Relaxed structures: P-3m1 ZrS2(0001) on Fm-3m HfO2(111)

1 cell of ZrS2(0001) on 1 of HfO2(111), with [1-210] along [10-1]; the film is strained by −3.1% and −3.1% in the plane and +2.6% along its normal. The learned potential PET-MAD placed the film on the substrate, for up to three pairs of terminations. DFT then relaxed up to 6 Å on each side of the interface, with the rest of the substrate held and the rest of the film rigid, and the same atoms of each slab alone.

The interface (7 Hf, 14 O, 8 S and 4 Zr atoms), relaxed in r2SCAN+rVV10:
33
Lattice="3.5624 0 0 -1.7812 3.0851 0 0 0 56" pbc="T T F"
O 0.002 2.056 6.897
Hf 1.778 3.079 7.696
O 1.782 1.027 8.428
O 1.781 3.083 9.83
Hf 1.775 1.026 10.572
O 0 2.055 11.3
O 1.781 1.028 12.767
Hf 0 2.057 13.494
O 0 0 14.221
O 0 2.057 15.676
Hf 0 0 16.403
O 1.781 1.028 17.13
O 0 0 18.584
Hf 1.781 1.028 19.311
O 0 2.057 20.039
O 1.781 1.028 21.508
Hf 0 2.057 22.239
O 0 0 22.977
O 0 2.057 24.379
Hf 0 0 25.112
O 1.781 1.028 25.881
S 3.561 0 28.412
Zr -0.002 2.057 29.909
S 1.779 1.028 31.399
S 1.775 3.085 34.341
Zr -0.006 2.056 35.836
S 1.775 1.028 37.332
S 1.775 3.085 40.349
Zr -0.006 2.056 41.844
S 1.775 1.028 43.339
S 1.779 3.082 46.256
Zr 0.004 2.047 47.743
S 1.782 1.024 49.238

The strained slab of P-3m1 ZrS2(0001) alone (8 S and 4 Zr atoms), relaxed in r2SCAN+rVV10:
12
Lattice="3.5624 0 0 -1.7812 3.0851 0 0 0 34.56" pbc="T T F"
S 1.777 3.082 6.811
Zr -0.004 2.051 8.304
S 1.777 1.026 9.798
S 3.559 0.003 12.786
Zr -0.003 2.059 14.281
S 1.778 1.031 15.776
S 3.559 0.003 18.794
Zr -0.003 2.059 20.289
S 1.778 1.031 21.784
S 0 0 24.701
Zr 0.006 2.05 26.188
S 1.784 1.027 27.683
